Relaxed structures: amorphous SiO2/HfO2 with an oxide layer of 50% Ac and 50% Be

Each slab has the added oxide between SiO2 below and HfO2 above. Learned potentials melted, quenched and relaxed it. DFT then relaxed only its middle, for up to 12 steps.

A slab (Ac4Be4Hf24O106Si24), relaxed in r2SCAN:
162
Lattice="10.5 0 0 0 10.5 0 0 0 29" pbc="T T F"
O 5.676 0.878 5.32
O 5.989 3.707 5.452
O 4.788 8.552 5.536
O 7.83 5.786 5.727
O 5.156 6.067 6.082
Si 5.198 10.013 6.139
Si 5.959 2.256 6.202
Si 6.423 5.077 6.228
O -0.001 6.681 6.175
O 2.629 6.923 6.214
Si 4.192 7.309 6.442
O 2.158 2.069 6.596
O 1.403 4.589 6.591
Si 8.938 6.659 6.582
O 8.448 8.192 6.575
O 8.978 0.225 6.81
O 7.445 2.252 6.825
O 3.774 10.405 6.808
Si 1.363 6.176 6.915
O 10.113 2.678 7.118
O 6.44 9.789 7.16
O 4.737 2.256 7.302
Si 1.163 3.161 7.278
Si 3.377 1.341 7.392
Si 8.837 1.728 7.422
Si 8.029 9.513 7.368
O 6.666 4.734 7.822
O 4.245 7.67 8.039
O 8.926 6.031 8.093
O 1.363 6.406 8.542
O 6.693 7.176 8.663
O 1.645 3.34 8.833
Si 7.486 5.762 8.776
O 2.813 1.052 8.889
O 8.643 1.626 9.03
O 8.263 9.516 8.978
Si 5.213 7.354 9.28
Si 2.606 2.376 9.815
Si 8.067 0.395 9.892
Si 1.483 6.732 10.085
O 4.986 8.72 10.226
O 6.475 0.651 10.288
O 4.119 2.725 10.271
O 7.605 5.253 10.285
O 4.702 6.157 10.274
O 2.607 7.837 10.443
O 0.042 7.224 10.646
Be 5.366 2.003 10.829
O 1.747 5.281 10.83
Be 5.994 9.773 11.044
O 1.708 1.879 11.069
O 8.985 0.243 11.227
Si 3.551 8.889 11.356
O 2.248 9.839 11.831
Si 7.582 5.321 11.921
Si 4.619 6.261 11.911
O 7.162 9.065 11.912
O 4.688 10.136 11.978
Si 10.133 7.148 12.204
Si 1.904 0.872 12.317
O 5.557 2.052 12.375
Si 1.859 5.097 12.425
O 6.158 6.097 12.351
O 8.781 6.313 12.418
Si 8.577 9.724 12.422
O 4.134 7.753 12.484
O 7.678 3.937 12.632
O 3.496 5.349 12.695
O 9.808 8.649 12.716
O 0.953 6.444 12.987
Si 4.706 0.891 13.099
O 3.167 1.333 13.25
O 1.448 3.86 13.299
O 0.707 1.165 13.372
O 8.316 10.328 13.891
Be 1.148 2.582 14.098
Ac 6.156 8.603 14.277
O 5.424 0.396 14.419
Ac 6.644 3.09 14.595
O 6.146 5.73 15
Ac 2.498 6.571 15.315
Ac 10.101 0.249 15.472
O 0.983 2.367 15.628
O 7.87 7.708 15.894
O 4.662 2.867 15.981
Si 7.267 6.154 16.025
O 4.493 7.959 15.952
O 1.096 8.473 16.015
O 8.462 5.067 16.06
O 8.271 2.007 16.2
O 0.856 5.1 16.184
Be 9.904 5.431 16.66
Hf 1.171 3.338 17.342
O 6.676 6.452 17.569
O 2.955 4.455 17.675
O 9.877 6.854 17.665
O 2.716 7.032 17.744
Hf 4.441 3.037 17.826
O 9.701 9.503 17.786
Hf 8.324 2.947 17.897
O 6.434 3.786 17.948
O 9.875 4.289 17.901
Hf 4.497 8.195 17.882
O 6.385 9.219 17.864
O 2.925 9.546 17.872
Hf 8.14 8.034 18.038
Hf 1.098 8.322 17.974
O 10.297 1.816 18.182
O 2.55 1.985 18.256
O 4.912 1.323 18.884
O 7.904 1.386 19.126
Hf 9.731 0.317 19.332
Hf 3.035 0.376 19.302
Hf 6.402 5.361 19.325
Hf 2.845 5.651 19.329
O 4.722 6.702 19.272
Hf 6.375 0.067 19.372
Hf 9.945 5.653 19.433
O 8.117 6.752 19.584
O 1.086 6.918 19.601
O 1.101 9.873 19.669
O 4.596 4.236 19.802
O 8.179 4.216 19.838
O 1.175 4.332 19.785
O 8.152 9.43 19.817
O 4.613 9.485 19.841
O 2.884 0.182 21.466
O 6.383 0.186 21.466
O 9.876 0.187 21.467
O 2.885 5.432 21.465
O 6.382 5.435 21.465
O 9.876 5.436 21.466
O 2.888 2.906 21.657
O 6.388 2.909 21.663
O 9.888 2.911 21.663
O 2.889 8.157 21.658
O 6.389 8.159 21.663
O 9.887 8.161 21.663
Hf 1.138 4.023 21.949
Hf 4.638 4.024 21.95
Hf 1.139 9.273 21.95
Hf 8.137 4.026 21.952
Hf 4.639 9.273 21.951
Hf 8.137 9.276 21.954
Hf 2.888 1.437 23.049
Hf 2.888 6.686 23.048
Hf 6.388 1.438 23.052
Hf 9.887 1.44 23.052
Hf 6.388 6.686 23.051
Hf 9.887 6.689 23.051
O 1.135 0.144 23.419
O 4.638 0.144 23.422
O 8.133 0.147 23.427
O 1.135 5.394 23.417
O 4.638 5.393 23.421
O 8.133 5.396 23.424
O 1.14 2.585 23.476
O 4.636 2.585 23.477
O 8.139 2.588 23.478
O 1.14 7.834 23.475
O 4.637 7.835 23.477
O 8.139 7.838 23.479

A slab (Ac4Be4Hf24O106Si24), relaxed in r2SCAN:
162
Lattice="10.5 0 0 0 10.5 0 0 0 29" pbc="T T F"
O 8.543 4.627 5.446
O 1.223 1.496 5.478
O 0.797 4.043 5.47
O 10.306 6.548 5.468
O 5.775 4.204 5.707
O 3.434 2.932 5.762
O 0.224 9.252 5.806
Si 10.056 5 5.951
Si 1.808 2.898 6.086
Si 1.114 0.074 6.259
Si 7.151 4.893 6.27
O 6.842 6.506 6.303
O 2.092 7.518 6.299
O 2.669 10.062 6.312
Si 0.482 7.724 6.351
O 4.549 8.046 6.608
Si 4.738 3.371 6.665
Si 3.081 8.616 6.946
Si 5.918 7.465 7.239
O 5.706 2.26 7.435
O 0.391 0.531 7.627
O 10.038 4.964 7.582
O 1.788 3.089 7.724
O 7.397 4.171 7.717
O 6.677 8.809 7.721
O 8.363 1.619 7.812
O 4.088 4.281 7.861
O 0.072 7.45 7.926
Si 7.131 2.637 8.202
Si 9.507 0.617 8.434
O 5.611 6.534 8.532
O 2.691 8.867 8.512
O 8.942 9.605 8.539
Si 2.647 4.184 8.596
O 1.87 5.605 8.586
Si 0.286 5.98 8.607
Si 7.537 9.067 9.067
O 6.964 2.514 9.775
O 7.582 7.686 9.891
O 9.694 1.182 9.96
O 10.09 6.207 10.036
Si 6.429 6.508 9.995
O 6.698 10.126 9.992
O 3.019 3.538 10.06
Si 2.813 8.948 10.076
O 9.759 3.817 10.291
O 7.484 5.237 10.252
O 4.423 1.169 10.509
O 4.323 9.202 10.506
Si 9.021 5.21 10.72
O 1.607 9.889 10.71
Si 9.632 2.384 11.011
O 2.296 7.643 11.013
Si 5.422 10.385 11.015
Si 3.946 2.624 11.057
O 5.453 6.611 11.229
Si 6.732 2.556 11.355
O 5.335 3.398 11.553
Si 1.274 8.72 11.834
O 8.28 2.683 11.929
O 6.395 1.12 12.02
O 0.312 2.117 12.065
O 10.251 8.273 12.138
O 9.123 5.594 12.332
O 3.007 2.353 12.353
O 5.521 9.629 12.543
Be 10.039 6.85 12.709
Si 1.547 2.631 12.966
Ac 4.309 7.593 13.003
O 1.436 4.224 13.23
O 2.001 9.021 13.231
Be 6.266 0.246 13.319
Be 8.67 4.754 13.628
O 0.546 6.591 13.852
O 7.392 4.06 14.009
O 1.39 1.81 14.352
Si 0.776 5.101 14.444
O 5.758 6.082 14.578
O 7.007 0.4 14.656
O 9.774 4.472 14.73
Be 6.199 4.639 14.726
O 8.53 7.634 14.777
Ac 0.127 8.956 14.841
O 4.517 0.894 14.94
O 5.382 8.607 15.259
Ac 8.28 2.262 15.486
Hf 2.757 1.272 15.672
O 1.795 5.19 15.676
Hf 6.888 7.316 15.666
O 2.274 9.674 15.872
O 5.882 3.854 16.049
Hf 5.657 10.335 16.14
O 9.457 0.236 16.303
O 3.36 3.089 16.611
Si 4.705 3.874 17.126
O 7.133 8.735 17.249
O 1.57 1.163 17.296
O 7.046 0.865 17.402
O 0.106 3.778 17.358
O 7.4 6.139 17.363
O 4.035 0.352 17.531
Hf 1.856 4.698 17.627
O 3.986 5.307 17.622
O 0.175 6.315 17.576
Hf 9.046 5.037 17.811
Hf 2.195 9.769 17.836
Hf 8.671 9.834 17.88
O 0.209 9.18 18.01
O 8.225 3.222 18.216
O 5.244 3.028 18.457
Ac 0.156 1.995 18.903
O 2.328 8.073 18.895
O 5.204 8.11 18.853
O 2.326 3.21 19.023
Hf 3.669 1.705 19.122
Hf 6.965 1.888 19.122
Hf 6.978 7.244 19.096
Hf 3.879 6.709 19.212
Hf 0.297 7.424 19.187
O 8.8 8.209 19.252
O 8.643 0.581 19.515
O 1.896 5.766 19.54
O 9.049 5.656 19.631
O 2.143 0.403 19.661
O 5.433 0.741 19.737
O 5.624 5.754 19.724
O 0.214 1.708 21.292
O 3.72 1.705 21.287
O 7.226 1.705 21.287
O 0.224 6.961 21.301
O 3.73 6.96 21.292
O 7.224 6.958 21.296
O 0.221 4.434 21.49
O 3.724 4.432 21.478
O 7.224 4.43 21.487
O 0.219 9.68 21.493
O 3.72 9.68 21.486
O 7.224 9.677 21.488
Hf 1.97 0.297 21.775
Hf 5.473 0.294 21.769
Hf 8.97 0.297 21.776
Hf 5.474 5.549 21.775
Hf 8.972 5.55 21.782
Hf 1.975 5.551 21.776
Hf 0.22 2.962 22.877
Hf 3.722 2.962 22.869
Hf 7.221 2.958 22.873
Hf 0.221 8.213 22.886
Hf 3.723 8.211 22.879
Hf 7.222 8.21 22.883
O 1.97 1.67 23.243
O 5.473 1.666 23.238
O 8.968 1.667 23.249
O 1.975 4.11 23.298
O 5.469 4.108 23.299
O 8.97 4.109 23.306
O 1.98 6.919 23.251
O 5.473 6.916 23.252
O 8.971 6.918 23.258
O 1.971 9.362 23.306
O 5.471 9.36 23.302
O 8.97 9.361 23.311

A slab (Ac4Be4Hf24O106Si24), relaxed in r2SCAN:
162
Lattice="10.5 0 0 0 10.5 0 0 0 29" pbc="T T F"
O 5.078 5.465 5.427
O 4.267 8.167 5.373
O 4.216 2.88 5.502
O 3.462 0.288 5.616
O 9.48 2.924 5.814
O 1.594 2.156 5.896
O 6.843 3.628 5.866
O 1.657 8.867 6.012
Si 5.261 3.991 6.127
Si 5.203 6.975 6.052
Si 3.259 9.254 6.124
O 10.28 0.239 6.249
Si 3.172 1.799 6.173
O 6.788 7.422 6.155
O 8.656 5.58 6.336
Si 0.085 1.847 6.445
Si 8.335 3.964 6.44
O 9.494 8.159 6.385
Si 0.212 9.227 6.736
Si 8.275 7.118 6.817
O 4.516 6.729 7.492
O 4.916 3.97 7.739
O 3.715 9.208 7.694
O 3.427 1.845 7.784
O 0.013 2.103 8.046
O 8.313 3.641 8.021
O 8.092 7.309 8.437
O 0.502 9.185 8.354
Si 3.869 7.798 8.492
Si 4.4 2.756 8.712
Si 9.313 2.744 8.914
O 2.362 7.375 8.92
O 5.733 1.923 9.107
O 8.366 1.538 9.532
Si 1.109 8.22 9.483
O 10.437 7.156 9.812
O 4.778 7.936 9.835
Si 8.823 7.2 9.904
O 3.624 3.222 10.049
Si 6.918 1.951 10.177
O 9.784 3.659 10.16
O 1.586 9.232 10.629
O 7.185 3.474 10.727
O 8.351 5.848 10.698
O 8.434 8.519 10.775
Si 8.563 4.291 11.064
O 6.359 0.88 11.254
O 2.414 1.228 11.406
Si 4.768 8.172 11.45
Si 3.084 2.741 11.491
O 3.939 9.545 11.727
Si 2.404 10.052 11.764
O 1.91 3.745 12.031
O 6.245 8.324 12.1
O 4.136 6.922 12.235
Si 7.823 8.629 12.281
O 4.25 2.75 12.607
O 8.98 3.913 12.594
O 0.527 6.064 12.633
Si 6.588 0.791 12.85
O 7.787 10.156 12.96
O 1.569 9.973 13.106
O 7.103 2.264 13.197
Si 1.518 4.925 13.176
O 8.661 7.622 13.234
Ac 0.545 1.609 13.413
Be 9.919 6.647 13.504
O 5.276 0.702 13.842
Si 8.127 3.29 13.872
O 2.823 5.553 13.91
Si 4.129 6.567 13.854
Si 4.367 2.107 14.113
O 0.81 3.977 14.294
O 5.467 5.842 14.364
O 2.866 1.683 14.609
O 9.059 2.275 14.737
O 7.537 4.473 14.714
O 3.859 7.851 14.776
O 5.066 3.145 15.144
O 10.025 6.316 15.05
Be 5.961 4.579 15.159
O 0.188 0.287 15.617
Ac 7.765 7.009 15.664
O 7.666 9.498 15.724
Ac 1.746 7.838 16.003
Hf 8.594 0.655 16.051
Hf 0.098 4.609 16.155
Hf 2.009 1.039 16.424
O 6.782 1.48 16.475
O 2.92 9.849 16.615
O 0.711 2.706 16.652
O 6.191 4.857 16.78
Ac 5.342 9.691 16.846
O 1.417 5.609 16.987
O 3.687 1.792 17.293
Hf 5.456 2.817 17.332
O 6.449 7.645 17.588
O 9.258 4.155 17.728
O 3.747 7.441 17.755
O 9.191 7.888 17.837
O 8.928 0.954 18.02
O 4.081 4.365 17.98
Hf 5.242 6.086 18.146
Hf 10.465 2.345 18.482
O 1.223 8.59 18.454
O 1.524 1.069 18.561
O 5.434 1.017 18.727
Be 10.235 8.687 18.734
O 6.749 3.015 18.972
Hf 3.446 0.944 19.306
O 0.923 3.881 19.329
Hf 7.886 7.934 19.337
O 6.91 9.639 19.259
Hf 8.106 4.426 19.427
O 6.868 6.004 19.44
Hf 7.43 1.03 19.471
Hf 2.84 4.494 19.517
Hf 2.722 7.839 19.45
Be 0.375 5.381 19.589
O 1.627 6.169 19.799
O 9.452 9.279 19.946
O 3.815 9.555 19.905
O 9.089 2.579 20.01
O 3.796 2.721 20.043
O 9.48 5.923 19.953
O 4.146 6.112 19.959
O 8.057 0.848 21.604
O 2.808 0.851 21.603
O 2.807 4.349 21.605
O 8.055 4.35 21.605
O 8.058 7.846 21.602
O 2.807 7.85 21.602
O 0.087 0.847 21.803
O 5.335 0.851 21.804
O 0.085 4.345 21.804
O 5.335 4.353 21.803
O 0.086 7.848 21.801
O 5.336 7.851 21.801
Hf 4.225 2.601 22.088
Hf 9.474 2.596 22.089
Hf 4.224 6.102 22.088
Hf 9.475 6.097 22.088
Hf 4.225 9.6 22.088
Hf 9.475 9.598 22.088
Hf 1.563 0.846 23.191
Hf 6.81 0.849 23.19
Hf 1.561 4.345 23.191
Hf 6.81 4.35 23.192
Hf 1.56 7.846 23.189
Hf 6.812 7.849 23.19
O 0.417 2.595 23.616
O 2.858 2.598 23.561
O 5.665 2.602 23.616
O 8.105 2.598 23.56
O 0.418 6.096 23.613
O 2.859 6.1 23.562
O 5.668 6.103 23.615
O 8.109 6.101 23.562
O 0.417 9.596 23.615
O 2.858 9.598 23.561
O 5.667 9.599 23.615
O 8.107 9.601 23.56

A slab (Ac4Be4Hf24O106Si24), relaxed in r2SCAN:
162
Lattice="10.5 0 0 0 10.5 0 0 0 29" pbc="T T F"
O 6.141 0.869 5.38
O 4.824 8.987 5.501
O 6.362 3.542 5.607
O 5.346 5.989 5.558
O 8.602 1.873 5.667
O 3.577 0.885 6
Si 7.016 2.098 6.007
Si 4.957 0.007 6.108
O 0.947 1.643 6.141
O 10.083 3.88 6.13
O 1.465 5.712 6.234
O 9.335 6.486 6.191
Si 5.143 7.518 6.168
Si 9.977 2.309 6.476
Si 5.979 4.816 6.536
O 6.708 7.78 6.648
Si 10.425 5.354 6.686
Si 2.174 0.802 6.821
O 1.809 9.721 6.793
O 3.753 7.246 7.031
Si 7.979 6.825 7.066
O 7.331 5.355 7.256
Si 2.366 6.455 7.385
O 6.782 2.084 7.62
O 5.356 10.391 7.706
O 5.014 4.557 7.817
O 1.222 7.476 7.93
O 9.706 1.882 8.022
Si 1.21 9.049 8.14
O 10.347 5.186 8.302
O 2.41 1.189 8.417
O 8.545 7.534 8.386
O 10.334 9.829 8.415
Si 6.513 0.741 8.477
O 2.702 5.34 8.512
O 7.905 10.429 8.495
Si 9.359 0.531 8.856
Si 4.13 4.897 9.133
O 2.126 9.408 9.479
O 4.642 6.264 9.8
Si 2.465 0.451 9.856
Si 0.007 5.096 9.901
O 6.198 1.119 9.993
Si 8.454 7.222 10.006
O 0.14 3.51 10.245
O 4.042 3.744 10.251
O 9.406 1.089 10.38
O 9.132 5.774 10.406
O 6.953 6.989 10.558
O 3.81 0.597 10.704
O 1.203 5.852 10.736
O 9.098 8.425 10.801
O 1.389 1.148 10.871
Si 0.053 2.081 10.946
Si 5.52 6.58 11.104
Si 5.26 1.001 11.281
Si 4.534 3.825 11.821
O 4.87 7.835 11.863
O 5.485 5.17 11.982
O 5.371 2.432 12.058
Be 9.59 8.374 12.219
Si 1.142 6.28 12.324
O 5.694 10.343 12.321
O 10.308 2.314 12.531
O 0.459 7.706 12.534
O 3.363 3.821 12.891
Si 4.902 9.053 12.941
O 0.35 4.979 13
O 2.532 6.307 13.176
O 9.175 9.227 13.423
O 3.4 9.384 13.459
Si 10.299 3.586 13.574
Be 2.877 4.936 13.761
Ac 0.847 10.178 13.802
O 8.86 3.735 14.188
O 5.687 8.444 14.243
O 0.867 3.006 14.678
Ac 3.517 7.682 15.281
Ac 7.826 9.036 15.345
O 4.364 2.741 15.41
Ac 7.143 2.942 15.362
O 2.973 4.893 15.361
O 1.289 8.532 15.406
O 5.86 0.614 15.544
O 9.586 0.42 15.652
O 2.83 0.869 15.847
O 5.725 4.948 15.948
Si 4.472 1.213 16.031
Be 4.355 4.254 15.965
Hf 2.157 2.978 16.067
Be 0.466 7.624 16.239
O 9.578 7.01 16.258
O 0.938 4.43 17.437
O 7.112 7.518 17.393
O 3.735 9.2 17.368
O 1.105 1.878 17.538
O 8.139 2.143 17.477
O 3.718 3.897 17.472
Hf 9.639 0.716 17.563
O 8.018 4.803 17.553
O 1.216 7.017 17.581
O 4.382 1.37 17.689
Hf 6.194 5.784 17.722
O 4.27 6.622 17.685
Hf 9.756 5.757 17.796
O 8.483 9.724 18.024
Hf 2.561 0.225 18.057
O 0.683 9.831 18.097
Hf 2.615 5.504 18.158
O 5.994 4.182 18.988
Hf 4.358 8.275 19.113
Hf 4.46 2.795 19.2
Hf 7.832 3.144 19.168
Hf 1.025 8.242 19.247
Hf 7.517 8.441 19.161
Hf 0.817 3.072 19.263
O 5.9 9.462 19.324
O 9.677 4.269 19.391
O 9.643 7.152 19.385
O 2.635 1.619 19.631
O 9.698 1.673 19.596
O 2.522 4.201 19.632
O 6.087 6.859 19.644
O 2.683 9.421 19.63
O 6.191 1.841 19.715
O 2.596 6.893 19.685
O 0.867 2.821 21.311
O 4.361 2.824 21.309
O 7.869 2.821 21.308
O 0.866 8.071 21.306
O 4.361 8.073 21.306
O 7.869 8.071 21.303
O 0.87 0.295 21.5
O 4.369 0.298 21.5
O 7.87 0.296 21.501
O 0.872 5.543 21.502
O 4.369 5.547 21.5
O 7.871 5.545 21.495
Hf 2.619 1.415 21.793
Hf 6.12 1.413 21.792
Hf 9.621 1.413 21.793
Hf 2.619 6.664 21.792
Hf 6.121 6.663 21.787
Hf 9.621 6.662 21.788
Hf 0.87 4.078 22.895
Hf 4.369 4.081 22.892
Hf 7.871 4.079 22.888
Hf 0.869 9.326 22.89
Hf 4.368 9.33 22.89
Hf 7.87 9.325 22.889
O 2.618 2.788 23.265
O 6.118 2.789 23.26
O 9.62 2.786 23.263
O 2.622 5.23 23.322
O 6.122 5.229 23.315
O 9.618 5.228 23.317
O 2.617 8.037 23.261
O 6.119 8.037 23.255
O 9.619 8.034 23.258
O 2.62 10.479 23.319
O 6.119 10.477 23.318
O 9.62 10.476 23.32

A slab (Ac4Be4Hf24O106Si24), relaxed in r2SCAN:
162
Lattice="10.5 0 0 0 10.5 0 0 0 29" pbc="T T F"
O 1.266 4.502 5.313
O 0.423 7.21 5.422
O 9.204 5.132 5.49
O 2.024 1.841 5.639
O 6.231 4.824 5.678
O 7.524 7.031 5.747
O 1.295 9.807 5.707
O 6.347 9.361 5.828
Si 0.225 5.643 5.878
O 9.134 9.117 5.861
O 3.734 3.728 6.022
Si 2.143 3.384 6.142
Si 7.704 5.474 6.085
Si 0.193 8.676 6.147
O 3.873 10.435 6.23
Si 7.675 8.526 6.308
Si 2.305 0.413 6.372
Si 4.957 4.532 6.707
Si 5.14 9.681 6.903
O 4.251 5.845 7.345
O 0.579 5.734 7.472
O 7.866 5.01 7.633
O 4.654 8.32 7.643
O 1.551 3.405 7.684
O 0.396 8.59 7.738
O 5.615 3.677 7.923
O 7.579 8.41 7.934
O 2.048 0.667 7.956
O 5.914 10.472 8.105
O 7.849 2.363 8.373
Si 4.088 7.032 8.432
Si 7.139 3.821 8.453
Si 1.022 4.642 8.596
O 2.556 7.418 8.783
Si 7.001 9.549 8.928
Si 1.189 8.236 9.086
O 8.228 10.48 9.396
Si 2.305 0.477 9.533
O 10.141 4.749 9.503
Si 8.037 1.53 9.775
O 4.796 6.753 9.825
O 2.095 4.798 9.855
O 0.05 7.447 9.888
O 3.812 0.625 10.008
O 6.997 4.341 9.978
O 1.658 9.519 9.978
O 1.314 1.58 10.141
O 6.37 8.756 10.199
Si 10.043 6.057 10.508
O 6.576 1.603 10.603
O 9.255 1.996 10.731
Be 5.067 0.785 10.785
Si 5.57 7.547 11.004
O 8.566 6.147 11.056
Si 0.317 1.923 11.338
Si 7.341 5.145 11.346
Si 1.714 4.772 11.495
O 0.77 3.435 11.786
O 0.547 5.895 11.756
O 6.244 6.276 11.774
O 4.634 8.38 12.068
O 5.205 0.48 12.315
O 7.678 3.937 12.396
Hf 6.677 2.152 12.613
O 2.804 5.043 12.579
O 0.435 1.084 12.67
O 6.956 9.089 12.851
Si 5.405 9.502 13.02
O 9.535 9.152 13.133
O 5.137 3.117 13.275
Ac 1.3 9.17 13.299
O 7.922 0.925 13.499
Si 8.195 9.762 13.719
Be 2.471 5.612 14.07
Ac 10.042 3.281 14.195
O 1.86 7.088 14.35
O 4.995 9.481 14.57
Si 4.962 3.819 14.729
O 1.315 4.644 14.982
O 3.786 4.926 14.974
O 6.437 4.269 15.188
O 7.885 9.334 15.243
O 9.132 5.101 15.496
O 0.616 9.576 15.592
O 4.285 2.652 15.668
O 1.443 1.986 15.781
O 9.325 1.821 15.979
Hf 6.199 8.512 16.028
Hf 2.55 3.611 16.206
Ac 0.498 6.844 16.315
O 4.711 7.237 16.287
Hf 7.577 5.003 16.637
Hf 0.43 0.585 16.745
O 6.736 1.367 16.706
O 7.425 7.053 16.862
Si 8.186 1.747 17.149
Ac 4.46 0.976 17.418
O 2.223 5.136 17.625
O 5.826 9.418 17.702
O 5.595 4.989 17.782
Hf 3.954 6.402 17.832
O 8.15 3.281 17.862
O 2.006 0.052 17.958
O 2.372 7.704 17.991
O 9.059 0.616 18.051
O 2.986 2.8 18.117
O 9.059 5.793 18.187
Be 8.166 7.053 18.244
O 10.401 8.601 18.426
O 0.296 2.98 18.938
Hf 1.718 9.106 19.195
O 5.662 2.166 19.316
O 7.792 8.082 19.32
Hf 2.006 3.95 19.414
O 4.667 7.348 19.406
Hf 5.684 4.077 19.535
Hf 9.348 4.255 19.459
Hf 9.095 9.7 19.517
Hf 5.863 8.806 19.612
O 3.873 4.862 19.996
O 4.484 10.421 19.985
O 7.201 0.063 20.118
O 7.427 4.88 20.104
O 0.502 5.257 20.081
Be 5.764 0.949 20.207
O 0.371 10.374 20.16
O 5.709 3.846 21.701
O 9.205 3.85 21.698
O 2.205 3.854 21.698
O 2.2 9.101 21.698
O 5.707 9.097 21.703
O 9.197 9.1 21.701
O 2.205 1.125 21.899
O 5.706 1.121 21.906
O 9.203 1.125 21.902
O 2.203 6.377 21.883
O 5.702 6.371 21.891
O 9.2 6.374 21.888
Hf 0.452 0.011 22.187
Hf 3.953 0.011 22.193
Hf 7.454 0.008 22.194
Hf 0.452 5.26 22.176
Hf 3.951 5.258 22.181
Hf 7.452 5.255 22.181
Hf 2.206 2.596 23.284
Hf 5.707 2.593 23.288
Hf 9.207 2.596 23.286
Hf 2.202 7.841 23.277
Hf 5.703 7.838 23.281
Hf 9.201 7.839 23.28
O 0.454 3.885 23.649
O 0.456 1.444 23.715
O 3.955 1.444 23.72
O 7.457 1.442 23.722
O 3.953 3.884 23.653
O 7.457 3.883 23.656
O 0.453 6.689 23.703
O 3.95 6.689 23.707
O 7.452 6.687 23.708
O 0.448 9.13 23.652
O 3.948 9.129 23.655
O 7.451 9.127 23.661

A slab (Ac4Be4Hf24O106Si24), relaxed in r2SCAN:
162
Lattice="10.5 0 0 0 10.5 0 0 0 29" pbc="T T F"
O 4.432 2.27 5.267
O 1.666 3.479 5.384
O 6.175 0.134 5.552
O 9.395 3.806 5.611
O 7.003 2.709 5.685
O 8.606 9.774 5.936
Si 5.783 1.675 5.994
Si 3.135 2.977 6
O 7.207 5.324 6.227
O 6.801 7.912 6.209
Si 0.353 3.848 6.335
Si 7.929 3.869 6.337
O 0.163 8.031 6.258
Si 7.053 9.508 6.378
O 0.58 0.2 6.492
O 3.737 4.37 6.565
O 2.503 6.864 6.711
Si 10.016 9.482 6.675
O 2.725 1.775 7.005
O 0.433 5.36 6.952
Si 6.63 6.561 7.114
Si 0.928 6.899 7.165
Si 3.577 5.791 7.311
O 5.041 6.431 7.402
Si 1.262 1.297 7.495
O 0.365 2.667 7.482
O 5.627 1.62 7.628
O 8.175 3.65 7.924
O 6.676 9.743 7.951
O 9.646 9.429 8.243
O 7.392 6.573 8.558
Si 6.426 0.661 8.686
O 2.892 5.455 8.742
O 0.65 7.372 8.72
O 1.536 0.612 8.924
O 7.923 1.244 8.949
Si 7.768 2.874 9.24
O 6.229 3.447 9.369
Si 10.216 8.484 9.43
O 5.662 0.323 10.063
Si 7.705 6.884 10.108
O 3.94 2.159 10.155
Si 3.181 5.704 10.345
O 9.03 7.793 10.257
Si 1.519 0.152 10.467
Si 5.066 3.275 10.475
O 8.65 3.121 10.571
O 6.475 7.749 10.632
O 0.484 9.363 10.56
O 3.061 10.155 10.563
Si 4.276 0.695 10.834
O 4.273 4.604 10.841
O 3.942 7.062 10.779
O 7.979 5.563 11.024
O 1.782 5.612 11.146
Si 5.205 7.665 11.622
O 1.042 1.111 11.654
O 5.99 2.724 11.661
Si 8.676 4.278 11.721
O 10.203 4.406 12.198
O 4.838 9.068 12.204
O 4.232 0.914 12.436
Si 1.059 5.253 12.569
O 5.77 6.813 12.916
Be 3.855 9.935 12.893
Ac 9.664 0.224 12.996
Si 6.593 2.624 13.126
O 7.863 3.722 13.058
O 0.473 6.568 13.319
O 7.22 1.159 13.507
O 2.1 4.489 13.518
O 8.388 6.91 13.819
O 2.695 9.796 13.799
Ac 2.603 2.019 14.031
Si 6.799 7.416 14.101
O 5.437 3.055 14.161
O 6.924 9.021 14.175
Si 9.928 7.279 14.34
O 10.331 8.842 14.339
Be 6.413 10.462 14.324
O 0.588 0.798 14.659
Ac 3.867 5.568 15.249
O 5.396 0.554 15.318
O 6.252 6.526 15.33
Be 5.675 2.099 15.406
Hf 1.642 9.611 15.423
O 2.668 7.718 15.779
O 9.99 6.801 15.868
Ac 8.034 4.823 15.953
O 3.238 3.286 16.118
O 2.906 0.541 16.212
O 6.518 2.842 16.395
Be 4.434 0.039 16.544
O 9.682 3.343 16.569
O 1.152 8.989 17.475
O 4.356 9.196 17.473
O 4.225 6.145 17.637
O 4.767 1.063 17.83
Hf 2.901 2.188 17.764
O 8.373 6.478 17.811
Hf 2.959 7.769 17.802
O 1.024 1.121 17.867
Hf 10.094 7.522 17.871
O 1.233 6.397 17.983
O 8.155 1.431 18.182
Hf 10.027 2.469 18.233
Hf 6.268 2.411 18.313
O 1.525 3.486 18.578
O 6.836 4.296 18.619
O 4.399 3.386 18.817
O 9.63 9.179 18.99
O 6.465 9.295 19.324
O 9.654 4.075 19.425
Hf 4.74 5.261 19.366
Hf 4.638 10.12 19.374
Hf 1.148 10.28 19.359
Hf 1.058 5.131 19.518
Hf 8.135 5.505 19.517
O 2.835 8.957 19.534
Hf 8.078 10.39 19.519
O 2.864 1.024 19.774
O 2.924 6.052 19.948
O 9.974 6.569 19.899
O 9.998 1.063 19.999
O 6.324 1.234 20.01
O 6.341 6.366 20.02
O 1.145 5.171 21.601
O 4.644 5.174 21.599
O 8.154 5.173 21.601
O 1.146 10.422 21.6
O 4.647 10.426 21.6
O 8.154 10.421 21.601
O 1.146 2.45 21.797
O 8.143 2.45 21.798
O 4.642 2.453 21.793
O 1.142 7.7 21.8
O 4.642 7.701 21.797
O 8.139 7.699 21.799
Hf 2.893 1.338 22.084
Hf 6.392 1.34 22.085
Hf 9.894 1.337 22.084
Hf 2.891 6.589 22.086
Hf 6.39 6.588 22.087
Hf 9.891 6.587 22.087
Hf 1.145 3.923 23.185
Hf 4.643 3.924 23.184
Hf 8.146 3.923 23.185
Hf 1.143 9.174 23.186
Hf 4.643 9.175 23.185
Hf 8.143 9.173 23.186
O 2.895 2.778 23.61
O 6.391 2.779 23.609
O 9.895 2.777 23.608
O 2.893 5.219 23.558
O 6.394 5.218 23.556
O 9.896 5.218 23.56
O 2.893 8.029 23.611
O 6.389 8.027 23.613
O 9.89 8.027 23.61
O 2.893 10.469 23.557
O 6.395 10.468 23.555
O 9.895 10.467 23.558
